Relaxed structures from a DFT study of CH3C(CH3)OH adsorbed on Ir(111)

They can include metastable forms and reference structures, such as a clean host or a free molecule. Learned potentials proposed many of the starting structures, and made any amorphous part.

A slab (C3H7Ir96O), relaxed in rev-vdW-DF2 with the first 64 atoms held:
107
Lattice="10.9144 0 0 -5.4572 9.4522 0 0 0 30" pbc="T T F"
Ir 1.364 0.788 6
Ir 4.093 0.788 6
Ir 6.822 0.788 6
Ir 9.55 0.788 6
Ir 0 3.151 6
Ir 2.729 3.151 6
Ir 5.457 3.151 6
Ir 8.186 3.151 6
Ir -1.364 5.514 6
Ir 1.364 5.514 6
Ir 4.093 5.514 6
Ir 6.822 5.514 6
Ir -2.729 7.877 6
Ir 0 7.877 6
Ir 2.729 7.877 6
Ir 5.457 7.877 6
Ir 0 0 8.228
Ir 2.729 0 8.228
Ir 5.457 0 8.228
Ir 8.186 0 8.228
Ir -1.364 2.363 8.228
Ir 1.364 2.363 8.228
Ir 4.093 2.363 8.228
Ir 6.822 2.363 8.228
Ir -2.729 4.726 8.228
Ir 0 4.726 8.228
Ir 2.729 4.726 8.228
Ir 5.457 4.726 8.228
Ir -4.093 7.089 8.228
Ir -1.364 7.089 8.228
Ir 1.364 7.089 8.228
Ir 4.093 7.089 8.228
Ir 0 1.575 10.456
Ir 2.729 1.575 10.456
Ir 5.457 1.575 10.456
Ir 8.186 1.575 10.456
Ir -1.364 3.938 10.456
Ir 1.364 3.938 10.456
Ir 4.093 3.938 10.456
Ir 6.822 3.938 10.456
Ir -2.729 6.301 10.456
Ir 0 6.301 10.456
Ir 2.729 6.301 10.456
Ir 5.457 6.301 10.456
Ir -4.093 8.665 10.456
Ir -1.364 8.665 10.456
Ir 1.364 8.665 10.456
Ir 4.093 8.665 10.456
Ir 1.364 0.788 12.684
Ir 4.093 0.788 12.684
Ir 6.822 0.788 12.684
Ir 9.55 0.788 12.684
Ir 0 3.151 12.684
Ir 2.729 3.151 12.684
Ir 5.457 3.151 12.684
Ir 8.186 3.151 12.684
Ir -1.364 5.514 12.684
Ir 1.364 5.514 12.684
Ir 4.093 5.514 12.684
Ir 6.822 5.514 12.684
Ir -2.729 7.877 12.684
Ir 0 7.877 12.684
Ir 2.729 7.877 12.684
Ir 5.457 7.877 12.684
Ir -1.354 2.366 14.899
Ir 1.369 2.362 14.889
Ir 4.096 2.361 14.895
Ir 6.83 2.363 14.897
Ir -2.716 4.727 14.901
Ir 0.01 4.742 14.914
Ir 2.729 4.734 14.909
Ir 5.46 4.724 14.902
Ir -4.086 7.084 14.907
Ir -1.348 7.08 14.912
Ir 1.356 7.083 14.909
Ir 4.076 7.072 14.942
Ir -2.724 9.442 14.899
Ir 0.003 9.447 14.894
Ir 2.732 9.445 14.902
Ir 5.461 9.442 14.894
Ir 0.016 1.564 17.079
Ir 2.746 1.559 17.08
Ir 5.469 1.577 17.076
Ir 8.208 1.576 17.085
Ir -1.358 3.928 17.077
Ir 1.378 3.887 17.057
Ir 4.115 3.917 17.084
Ir 6.835 3.932 17.084
Ir -2.704 6.288 17.087
Ir 2.75 6.301 17.131
Ir 5.495 6.292 17.086
Ir -4.08 8.657 17.082
Ir -1.357 8.662 17.072
Ir 1.377 8.702 17.063
Ir 4.116 8.67 17.081
Ir 0.037 6.291 17.253
O 2.154 6.167 19.269
C 0.651 6.323 19.292
H 2.359 5.221 19.44
H 0.992 8.475 19.482
H 0.329 4.199 19.699
C 0.434 7.659 19.981
H -0.632 7.926 19.971
C 0.085 5.186 20.125
H -1.011 5.264 20.163
H 0.79 7.605 21.026
H 0.475 5.242 21.158

A slab (C3H7Ir96O), relaxed in rev-vdW-DF2 with the first 64 atoms held:
107
Lattice="10.9144 0 0 -5.4572 9.4522 0 0 0 30" pbc="T T F"
Ir 1.364 0.788 6
Ir 4.093 0.788 6
Ir 6.822 0.788 6
Ir 9.55 0.788 6
Ir 0 3.151 6
Ir 2.729 3.151 6
Ir 5.457 3.151 6
Ir 8.186 3.151 6
Ir -1.364 5.514 6
Ir 1.364 5.514 6
Ir 4.093 5.514 6
Ir 6.822 5.514 6
Ir -2.729 7.877 6
Ir 0 7.877 6
Ir 2.729 7.877 6
Ir 5.457 7.877 6
Ir 0 0 8.228
Ir 2.729 0 8.228
Ir 5.457 0 8.228
Ir 8.186 0 8.228
Ir -1.364 2.363 8.228
Ir 1.364 2.363 8.228
Ir 4.093 2.363 8.228
Ir 6.822 2.363 8.228
Ir -2.729 4.726 8.228
Ir 0 4.726 8.228
Ir 2.729 4.726 8.228
Ir 5.457 4.726 8.228
Ir -4.093 7.089 8.228
Ir -1.364 7.089 8.228
Ir 1.364 7.089 8.228
Ir 4.093 7.089 8.228
Ir 0 1.575 10.456
Ir 2.729 1.575 10.456
Ir 5.457 1.575 10.456
Ir 8.186 1.575 10.456
Ir -1.364 3.938 10.456
Ir 1.364 3.938 10.456
Ir 4.093 3.938 10.456
Ir 6.822 3.938 10.456
Ir -2.729 6.301 10.456
Ir 0 6.301 10.456
Ir 2.729 6.301 10.456
Ir 5.457 6.301 10.456
Ir -4.093 8.665 10.456
Ir -1.364 8.665 10.456
Ir 1.364 8.665 10.456
Ir 4.093 8.665 10.456
Ir 1.364 0.788 12.684
Ir 4.093 0.788 12.684
Ir 6.822 0.788 12.684
Ir 9.55 0.788 12.684
Ir 0 3.151 12.684
Ir 2.729 3.151 12.684
Ir 5.457 3.151 12.684
Ir 8.186 3.151 12.684
Ir -1.364 5.514 12.684
Ir 1.364 5.514 12.684
Ir 4.093 5.514 12.684
Ir 6.822 5.514 12.684
Ir -2.729 7.877 12.684
Ir 0 7.877 12.684
Ir 2.729 7.877 12.684
Ir 5.457 7.877 12.684
Ir -1.359 2.361 14.896
Ir 1.37 2.366 14.896
Ir 4.093 2.365 14.902
Ir 6.823 2.362 14.899
Ir -2.724 4.726 14.9
Ir 0.01 4.736 14.917
Ir 2.732 4.744 14.914
Ir 5.455 4.726 14.897
Ir -1.343 7.078 14.938
Ir 1.378 7.087 14.909
Ir 4.082 7.076 14.913
Ir 6.82 7.083 14.907
Ir -2.727 9.443 14.894
Ir 0.001 9.447 14.897
Ir 2.737 9.445 14.888
Ir 5.458 9.44 14.897
Ir 0.006 1.557 17.084
Ir 2.739 1.56 17.077
Ir 5.464 1.573 17.082
Ir 8.2 1.573 17.079
Ir -1.365 3.918 17.078
Ir 1.373 3.889 17.061
Ir 4.116 3.923 17.078
Ir 6.831 3.932 17.084
Ir -2.741 6.29 17.087
Ir 0.008 6.294 17.131
Ir 5.46 6.29 17.087
Ir -4.085 8.656 17.081
Ir -1.362 8.672 17.085
Ir 1.372 8.705 17.059
Ir 4.101 8.66 17.073
Ir 2.719 6.289 17.249
C 2.108 6.25 19.291
O 0.604 6.407 19.271
H 0.403 7.355 19.435
H 1.753 4.101 19.476
H 2.445 8.372 19.702
H 3.382 4.635 19.965
C 2.318 4.912 19.977
C 2.679 7.383 20.128
H 3.774 7.295 20.172
H 1.963 4.965 21.022
H 2.282 7.329 21.159

A slab (C3H7Ir96O), relaxed in rev-vdW-DF2 with the first 64 atoms held:
107
Lattice="10.9144 0 0 -5.4572 9.4522 0 0 0 30" pbc="T T F"
Ir 1.364 0.788 6
Ir 4.093 0.788 6
Ir 6.822 0.788 6
Ir 9.55 0.788 6
Ir 0 3.151 6
Ir 2.729 3.151 6
Ir 5.457 3.151 6
Ir 8.186 3.151 6
Ir -1.364 5.514 6
Ir 1.364 5.514 6
Ir 4.093 5.514 6
Ir 6.822 5.514 6
Ir -2.729 7.877 6
Ir 0 7.877 6
Ir 2.729 7.877 6
Ir 5.457 7.877 6
Ir 0 0 8.228
Ir 2.729 0 8.228
Ir 5.457 0 8.228
Ir 8.186 0 8.228
Ir -1.364 2.363 8.228
Ir 1.364 2.363 8.228
Ir 4.093 2.363 8.228
Ir 6.822 2.363 8.228
Ir -2.729 4.726 8.228
Ir 0 4.726 8.228
Ir 2.729 4.726 8.228
Ir 5.457 4.726 8.228
Ir -4.093 7.089 8.228
Ir -1.364 7.089 8.228
Ir 1.364 7.089 8.228
Ir 4.093 7.089 8.228
Ir 0 1.575 10.456
Ir 2.729 1.575 10.456
Ir 5.457 1.575 10.456
Ir 8.186 1.575 10.456
Ir -1.364 3.938 10.456
Ir 1.364 3.938 10.456
Ir 4.093 3.938 10.456
Ir 6.822 3.938 10.456
Ir -2.729 6.301 10.456
Ir 0 6.301 10.456
Ir 2.729 6.301 10.456
Ir 5.457 6.301 10.456
Ir -4.093 8.665 10.456
Ir -1.364 8.665 10.456
Ir 1.364 8.665 10.456
Ir 4.093 8.665 10.456
Ir 1.364 0.788 12.684
Ir 4.093 0.788 12.684
Ir 6.822 0.788 12.684
Ir 9.55 0.788 12.684
Ir 0 3.151 12.684
Ir 2.729 3.151 12.684
Ir 5.457 3.151 12.684
Ir 8.186 3.151 12.684
Ir -1.364 5.514 12.684
Ir 1.364 5.514 12.684
Ir 4.093 5.514 12.684
Ir 6.822 5.514 12.684
Ir -2.729 7.877 12.684
Ir 0 7.877 12.684
Ir 2.729 7.877 12.684
Ir 5.457 7.877 12.684
Ir -1.359 2.36 14.903
Ir 1.369 2.362 14.907
Ir 4.096 2.362 14.904
Ir 6.827 2.359 14.904
Ir -2.724 4.723 14.903
Ir 0.006 4.725 14.902
Ir 2.734 4.727 14.905
Ir 5.46 4.725 14.903
Ir -4.09 7.087 14.904
Ir -1.358 7.086 14.904
Ir 1.37 7.086 14.905
Ir 4.095 7.085 14.905
Ir -5.454 9.446 14.903
Ir -2.725 9.449 14.904
Ir 0.005 9.449 14.903
Ir 2.734 9.446 14.905
Ir 0.014 1.566 17.087
Ir 2.741 1.567 17.087
Ir 5.469 1.568 17.085
Ir 8.199 1.57 17.089
Ir -1.353 3.93 17.086
Ir 1.372 3.923 17.086
Ir 4.11 3.924 17.085
Ir 6.834 3.931 17.086
Ir -2.715 6.294 17.087
Ir 0.002 6.29 17.088
Ir 2.745 6.282 17.11
Ir 5.478 6.293 17.084
Ir -4.083 8.657 17.087
Ir -1.355 8.657 17.087
Ir 1.369 8.667 17.079
Ir 4.109 8.665 17.096
H 2.725 6.243 19.095
H 2.756 8.855 19.575
H -0.026 6.766 19.935
O 1.95 8.694 20.143
C 2.876 6.5 20.276
H 3.899 6.892 20.291
C 1.838 7.443 20.536
H 2.768 5.537 20.783
C 0.469 7.048 20.901
H -0.104 7.887 21.314
H 0.441 6.173 21.56
